Relaxed point defects in ZnCdAs4 (P21/c)

Each is one defect in a periodic cell, named by the atoms that it adds and removes. Nearby atoms may have rearranged, and its site needn't be the most stable one. Unless it was free, the lattice is the bulk crystal's, which may come from another functional.

Cd in place of one As atom (As31Cd9Zn8, charge -3), relaxed in r2SCAN:
48
Lattice="7.9075 0 8.031 1.7417 7.7897 -8.0624 -1.7417 7.7897 8.0624" pbc="T T T"
Zn 1.759 5.916 -4.837
As 1.869 10.015 -4.74
As 3.132 7.942 -4.539
As 4.019 8.269 -2.275
Cd 6.276 7.04 -1.755
As 0.748 9.631 -0.859
Zn 0.88 13.67 -0.875
As 0.794 1.903 -0.835
Zn 0.827 5.832 -0.816
As 2.3 3.834 -0.718
As 2.332 7.794 -0.59
As 2.205 11.594 -0.56
As 7.368 7.836 0.58
As 3.418 3.414 1.393
As 3.119 11.243 1.673
Cd 3.317 8.551 1.796
Cd 5.529 4.734 2.087
Cd 5.446 12.442 2.177
As 5.657 7.371 2.27
As -0.009 9.906 3.204
Cd 1.967 4.359 3.315
Zn -0.045 5.874 3.298
As 1.528 11.781 3.431
As 1.364 7.863 3.508
As 6.412 3.922 4.487
As 6.455 7.729 4.57
As 6.387 11.69 4.577
Zn 7.927 9.726 4.804
As 7.913 5.797 4.898
As 2.303 8.253 5.728
Cd 2.405 3.167 5.762
Cd 2.565 10.892 5.752
Cd 4.478 6.827 6.238
As 4.781 4.204 6.339
As 4.798 12.182 6.348
As 0.62 7.828 7.446
As 5.522 7.758 8.612
As 5.763 11.779 8.577
As 5.722 3.95 8.678
As 7.113 5.924 9.038
Zn 7.021 9.694 8.985
As 7.156 13.752 8.953
Zn 7.134 1.983 9.138
Cd 1.62 8.604 9.833
As 3.862 7.302 10.348
As 4.713 7.759 12.605
Zn 6.159 9.794 12.943
As 6.127 5.803 12.965

Cd in place of one As atom (As31Cd9Zn8, charge -2, atomic moments summing to 0.5 μB), relaxed in r2SCAN:
48
Lattice="7.9075 0 8.031 1.7417 7.7897 -8.0624 -1.7417 7.7897 8.0624" pbc="T T T"
Zn 1.703 5.821 -4.873
As 1.651 9.829 -4.857
As 3.078 7.877 -4.494
As 4.016 8.273 -2.263
Cd 6.28 6.997 -1.796
As 0.733 1.925 -0.909
As 2.188 3.865 -0.895
Zn 0.83 5.902 -0.904
As 0.814 9.712 -0.857
Zn 0.864 13.676 -0.9
As 2.339 7.832 -0.554
As 2.264 11.664 -0.543
As 7.328 7.827 0.525
Cd 3.003 4.081 1.51
As 3.124 11.248 1.693
Cd 3.382 8.581 1.794
Cd 5.465 4.698 2.181
As 5.657 7.357 2.249
Cd 5.398 12.501 2.191
Zn 0.034 5.797 3.232
As -0.018 9.811 3.191
As 1.51 11.696 3.446
As 1.428 7.867 3.507
As 1.459 3.849 3.574
As 6.442 3.976 4.546
As 6.418 7.812 4.533
As 6.417 11.753 4.552
As 7.885 5.905 4.87
Zn 7.866 9.792 4.898
As 2.295 8.271 5.755
Cd 2.569 10.915 5.786
Cd 2.508 3.141 5.876
Cd 4.54 6.969 6.25
As 4.812 4.346 6.343
As 4.821 12.158 6.36
As 0.563 7.869 7.432
As 5.646 3.976 8.633
As 5.597 7.78 8.589
As 5.713 11.778 8.639
Zn 7.062 9.743 8.944
As 7.13 13.758 8.914
Zn 7.054 1.982 8.951
As 7.122 5.909 8.95
Cd 1.503 8.158 9.855
As 3.926 7.369 10.318
As 4.705 7.781 12.596
As 6.176 5.851 12.923
Zn 6.125 9.785 12.91

Zn in place of one As atom (As31Cd8Zn9, charge +1), relaxed in r2SCAN:
48
Lattice="7.9075 0 8.031 1.7417 7.7897 -8.0624 -1.7417 7.7897 8.0624" pbc="T T T"
Zn 1.698 5.666 -4.912
Zn 2.107 9.77 -4.809
As 3.085 7.635 -4.501
As 4.013 8.221 -2.339
Cd 6.316 7.016 -1.818
Zn 0.87 5.875 -0.888
As 0.884 9.681 -0.9
Zn 0.865 13.667 -0.895
As 0.873 1.939 -0.823
As 2.385 7.804 -0.582
As 2.291 11.661 -0.571
As 2.315 3.879 -0.522
As 7.326 7.756 0.607
As 3.133 3.448 1.728
As 3.145 11.207 1.664
Cd 3.381 8.555 1.806
Cd 5.442 4.635 2.201
Cd 5.336 12.557 2.182
As 5.638 7.279 2.285
Zn -0.066 5.938 3.102
As -0.006 9.781 3.155
As 1.471 4.084 3.372
As 1.532 11.63 3.435
As 1.415 7.856 3.513
As 6.493 7.652 4.526
As 6.415 11.731 4.518
As 6.397 3.865 4.607
As 7.934 5.724 4.872
Zn 7.727 9.703 4.96
Cd 2.434 3.116 5.716
As 2.261 8.251 5.762
Cd 2.524 10.885 5.835
Cd 4.495 6.944 6.234
As 4.748 4.293 6.328
As 4.796 12.139 6.312
As 0.617 7.812 7.503
As 5.658 11.736 8.545
As 5.594 4.011 8.61
As 5.5 7.813 8.58
Zn 6.942 1.992 8.778
As 7.05 5.97 8.86
Zn 7.048 9.721 8.891
As 7.11 13.665 8.903
Cd 1.517 8.542 9.937
As 3.875 7.386 10.36
As 4.779 7.733 12.602
As 6.216 5.79 12.917
Zn 6.191 9.748 12.945

Zn in place of one As atom (As31Cd8Zn9, charge -1), relaxed in r2SCAN:
48
Lattice="7.9075 0 8.031 1.7417 7.7897 -8.0624 -1.7417 7.7897 8.0624" pbc="T T T"
Zn 1.71 5.79 -4.893
As 1.685 9.81 -4.876
As 3.087 7.84 -4.503
As 4.031 8.257 -2.284
Cd 6.304 6.994 -1.816
As 0.776 1.915 -0.895
Zn 0.884 5.829 -0.922
As 0.839 9.689 -0.862
Zn 0.863 13.635 -0.901
As 2.268 3.823 -0.651
As 2.352 7.801 -0.583
As 2.28 11.641 -0.531
As 7.316 7.794 0.537
Zn 2.941 3.991 1.608
As 3.137 11.207 1.702
Cd 3.395 8.531 1.791
Cd 5.311 4.635 2.13
Cd 5.407 12.476 2.19
As 5.662 7.29 2.258
Zn 0.059 5.759 3.213
As -0.014 9.786 3.179
As 1.513 11.666 3.447
As 1.524 3.822 3.514
As 1.424 7.838 3.516
As 6.474 7.758 4.518
As 6.405 3.926 4.551
As 6.413 11.705 4.581
As 7.9 5.815 4.86
Zn 7.904 9.761 4.892
As 2.301 8.268 5.752
Cd 2.498 10.919 5.825
Cd 2.489 3.119 5.854
Cd 4.561 6.983 6.235
As 4.793 4.327 6.338
As 4.796 12.127 6.352
As 0.57 7.827 7.417
As 5.664 3.952 8.588
As 5.608 7.754 8.6
As 5.672 11.744 8.603
Zn 7.068 1.938 8.929
As 7.142 5.881 8.922
Zn 7.07 9.727 8.921
As 7.104 13.71 8.895
Cd 1.52 8.15 9.842
As 3.943 7.346 10.323
As 4.755 7.747 12.585
As 6.196 5.794 12.917
Zn 6.152 9.778 12.927

Zn in place of one As atom (As31Cd8Zn9, charge -3), relaxed in r2SCAN:
48
Lattice="7.9075 0 8.031 1.7417 7.7897 -8.0624 -1.7417 7.7897 8.0624" pbc="T T T"
Zn 1.769 5.902 -4.877
As 1.73 9.774 -4.867
As 3.257 7.878 -4.589
As 4.002 8.233 -2.293
Cd 6.275 6.975 -1.803
As 0.84 1.874 -0.898
Zn 0.852 5.83 -0.923
As 0.801 9.695 -0.877
Zn 0.904 13.737 -0.878
As 2.262 3.897 -0.645
As 2.307 7.804 -0.584
As 2.264 11.644 -0.53
As 7.324 7.775 0.52
Zn 2.939 3.697 1.628
As 3.126 11.167 1.699
Cd 3.376 8.467 1.78
Cd 5.271 4.482 2.134
As 5.636 7.193 2.23
Cd 5.415 12.42 2.181
Zn -0.03 5.782 3.227
As -0.042 9.791 3.176
As 1.498 11.672 3.439
As 1.462 3.918 3.507
As 1.382 7.833 3.494
As 6.418 7.745 4.506
As 6.443 3.923 4.561
As 6.421 11.705 4.59
Zn 7.894 9.728 4.849
As 7.901 5.85 4.862
As 2.268 8.234 5.741
Cd 2.448 3.107 5.81
Cd 2.455 10.898 5.839
Cd 4.533 6.953 6.235
As 4.787 4.285 6.325
As 4.778 12.094 6.364
As 0.687 7.845 7.553
As 5.667 3.897 8.579
As 5.576 7.704 8.608
As 5.675 11.739 8.617
Zn 7.13 1.903 8.925
As 7.121 5.848 8.923
Zn 7.034 9.697 8.915
As 7.117 13.696 8.903
Cd 1.916 9.037 9.885
As 3.883 7.261 10.29
As 4.69 7.736 12.561
As 6.155 5.825 12.95
Zn 6.132 9.728 12.953

As in place of one Cd atom (As33Cd7Zn8, charge -1), relaxed in r2SCAN:
48
Lattice="7.9075 0 8.031 1.7417 7.7897 -8.0624 -1.7417 7.7897 8.0624" pbc="T T T"
Zn 1.716 5.757 -4.969
As 1.525 9.96 -4.889
As 2.886 7.982 -4.561
As 3.925 8.211 -2.339
Cd 6.291 7.077 -1.912
Zn 0.933 5.807 -0.872
As 0.889 1.798 -0.792
As 0.859 9.674 -0.825
Zn 0.975 13.712 -0.799
As 2.325 3.747 -0.563
As 2.365 7.791 -0.493
As 2.316 11.634 -0.538
As 7.268 7.726 0.541
As 3.187 11.281 1.714
As 3.018 3.343 1.789
Cd 3.467 8.65 1.777
As 3.068 0.884 2.182
Cd 5.448 12.593 2.213
Cd 5.431 4.533 2.255
As 5.633 7.238 2.287
Zn -0.037 5.869 3.116
As -0.028 9.818 3.115
As 1.411 7.865 3.262
As 1.41 3.901 3.545
As 1.529 11.668 3.464
As 6.522 7.69 4.518
As 6.489 3.846 4.631
As 6.42 11.738 4.609
As 7.985 5.768 4.868
Zn 7.843 9.766 4.966
As 2.164 8.088 5.608
Cd 2.558 10.682 5.789
Cd 2.538 3.023 5.859
Cd 4.51 7.066 6.201
As 4.767 4.377 6.273
As 4.71 12.187 6.289
As 0.821 7.847 7.692
As 5.582 3.92 8.519
As 5.583 11.704 8.514
As 5.659 7.696 8.557
Zn 6.986 1.921 8.874
As 7.118 5.788 8.851
Zn 7.019 9.717 8.878
As 7.053 13.639 8.853
As 3.956 7.435 10.28
As 4.83 7.723 12.547
As 6.266 5.802 12.983
Zn 6.285 9.682 12.991

As in place of one Zn atom (As33Cd8Zn7, charge +3), relaxed in r2SCAN:
48
Lattice="7.9075 0 8.031 1.7417 7.7897 -8.0624 -1.7417 7.7897 8.0624" pbc="T T T"
Zn 1.703 5.827 -4.914
As 1.645 9.791 -4.905
As 3.125 7.881 -4.579
As 4.007 8.248 -2.34
Cd 6.286 7.018 -1.834
As 0.82 1.888 -0.876
Zn 0.973 5.837 -0.917
As 0.826 9.666 -0.871
Zn 0.936 13.649 -0.806
As 2.297 3.809 -0.595
As 2.368 7.817 -0.602
As 2.259 11.614 -0.539
As 7.296 7.758 0.539
As 3.126 3.53 1.661
Cd 3.504 8.598 1.664
As 3.104 11.213 1.7
Cd 5.442 4.686 2.191
Cd 5.34 12.492 2.18
As 5.676 7.307 2.288
As -0.004 5.834 3.169
As -0.096 9.825 3.161
As 1.509 3.841 3.471
As 1.438 7.917 3.487
As 1.478 11.648 3.453
As 6.514 7.737 4.529
As 6.398 11.646 4.523
As 6.385 3.907 4.603
As 7.916 5.772 4.882
Zn 7.906 9.744 4.908
As 2.259 8.162 5.775
Cd 2.546 10.826 5.792
Cd 2.553 3.058 6.019
Cd 4.601 7.037 6.247
As 4.799 12.141 6.289
As 4.788 4.383 6.37
As 0.609 7.837 7.514
As 5.632 11.714 8.538
As 5.594 3.879 8.611
As 5.549 7.795 8.661
As 7.041 5.877 8.819
Zn 7.053 1.894 8.892
Zn 7.061 9.735 8.89
As 7.066 13.661 8.877
Cd 1.605 8.651 9.88
As 3.854 7.332 10.329
As 4.738 7.774 12.541
As 6.118 5.801 12.987
Zn 6.146 9.787 12.957

As in place of one Zn atom (As33Cd8Zn7, charge -1), relaxed in r2SCAN:
48
Lattice="7.9075 0 8.031 1.7417 7.7897 -8.0624 -1.7417 7.7897 8.0624" pbc="T T T"
As 1.874 9.815 -4.912
Zn 1.781 5.833 -4.826
As 3.24 7.833 -4.519
As 4.049 8.346 -2.284
Cd 6.215 6.973 -1.713
As 0.82 1.894 -0.909
As 0.811 9.701 -0.898
Zn 0.868 13.664 -0.859
Zn 0.959 5.862 -0.811
As 2.32 3.816 -0.607
As 2.378 7.862 -0.58
As 2.262 11.65 -0.603
As 7.353 7.786 0.581
As 3.399 3.261 1.496
As 3.143 11.249 1.658
Cd 3.306 8.58 1.867
Cd 5.423 4.771 2.187
Cd 5.44 12.441 2.22
As 5.663 7.399 2.298
As 1.709 3.985 3.169
As 0.046 9.74 3.18
As 1.537 11.665 3.434
As 1.401 7.723 3.519
As 6.457 3.984 4.533
As 6.534 7.808 4.542
As 6.328 11.778 4.659
Zn 7.973 9.866 4.806
As 7.957 5.847 4.934
Cd 2.457 3.243 5.651
As 2.329 8.25 5.708
Cd 2.531 10.879 5.81
Cd 4.576 6.957 6.234
As 4.805 4.312 6.279
As 4.728 12.126 6.493
As 0.613 7.802 7.379
As 5.646 3.935 8.563
As 5.555 7.787 8.659
As 5.683 11.749 8.69
Zn 7.113 1.936 8.949
As 7.059 5.893 8.971
Zn 7.089 9.733 8.958
As 7.134 13.707 8.967
Cd 1.596 8.44 9.741
As 3.853 7.303 10.319
As 7.081 4.91 11.238
As 4.511 7.934 12.559
Zn 6.178 9.811 12.884
As 5.915 6.006 13.038

As in place of one Zn atom (As65Cd16Zn15, charge +2, atomic moments summing to 0.6 μB), relaxed in r2SCAN:
96
Lattice="7.9075 -7.7897 8.031 7.9075 7.7897 8.031 -11.3908 -7.7897 8.0938" pbc="T T T"
Zn -0.001 -1.967 3.148
As 1.423 0.044 3.486
As -3.215 -3.852 4.608
As -1.684 -1.984 4.89
As 2.276 0.453 5.741
Cd 2.493 -4.691 5.83
Cd 2.562 3.077 5.946
Cd 4.549 -0.782 6.228
As -4.87 -3.417 6.338
As 4.769 -3.439 6.331
As 4.797 4.373 6.306
As -0.914 -5.89 7.194
Zn -0.86 -1.941 7.171
As 0.542 -3.962 7.525
As 0.617 0.015 7.468
As 5.568 -7.811 8.616
As 5.607 -3.872 8.587
As -3.989 -3.842 8.569
As 5.535 0.006 8.645
As 5.634 3.962 8.56
As -4.085 -7.817 8.657
As 7.047 -1.895 8.796
Zn -2.599 -5.858 8.945
Zn 7.064 -5.871 8.89
As -2.544 -1.908 8.92
Zn 7.053 1.964 8.884
As 7.091 5.89 8.893
As 1.398 -4.376 9.769
Cd 1.595 0.787 9.848
Cd -8.006 -7.037 9.87
Cd 1.648 -7.017 9.876
As 3.912 -8.254 10.344
Cd -5.918 -3.141 10.285
Cd 3.631 -3.107 10.262
As 3.864 -0.463 10.348
Cd 3.678 4.68 10.263
As -5.738 -8.269 10.387
Zn -1.731 -9.759 11.232
As -1.773 -5.805 11.221
As 7.858 -5.827 11.183
Zn -1.737 -1.97 11.208
As 7.923 -1.961 11.202
As 7.835 2.032 11.183
As 9.48 -4.034 11.481
As -0.256 -3.923 11.496
As 9.385 0.167 11.497
As 9.397 3.87 11.479
As -0.325 -7.739 11.553
As -0.331 0.047 11.562
As -4.884 -7.843 12.631
As 4.77 -7.843 12.585
As 4.663 -3.894 12.627
As 4.706 -0.004 12.584
As -4.96 -11.669 12.701
As -4.946 -3.878 12.671
Zn 6.181 -5.834 12.95
As -3.447 -9.786 12.975
Zn -3.465 -5.827 12.961
As -3.425 -1.998 12.956
As 6.097 -1.957 13.024
Zn 6.161 1.994 12.952
As 0.554 -7.323 13.783
As 10.194 0.427 13.792
As 0.536 0.466 13.8
Cd 0.805 -12.474 13.858
Cd 0.747 -4.672 13.87
Cd 2.819 -8.56 14.297
Cd 2.776 -0.788 14.337
Cd 12.497 -0.773 14.265
As 3.026 -3.439 14.38
As -2.647 -13.687 15.239
Zn -2.495 -9.737 15.216
As -2.642 -5.887 15.245
As 7.005 -5.894 15.226
Zn -2.61 -1.936 15.241
Zn 7.099 -1.939 15.293
As -1.101 -7.749 15.52
As -1.123 0.021 15.526
As 8.526 0.04 15.516
As -1.171 -11.779 15.562
As 8.46 -3.967 15.566
As -1.2 -3.949 15.583
As 3.899 -3.855 16.617
As 3.841 -7.823 16.671
Zn 5.316 -5.866 16.976
As 5.332 -1.914 16.969
As -0.281 -12.156 17.789
Cd 0.026 -6.953 17.806
As 9.319 -4.356 17.817
As -0.335 -4.337 17.83
Cd 1.949 -3.13 18.338
As 2.188 -8.281 18.402
As 6.141 -5.8 19.253
As 7.659 -3.921 19.539
As 3.038 -7.85 20.645
Zn 4.441 -5.834 20.987
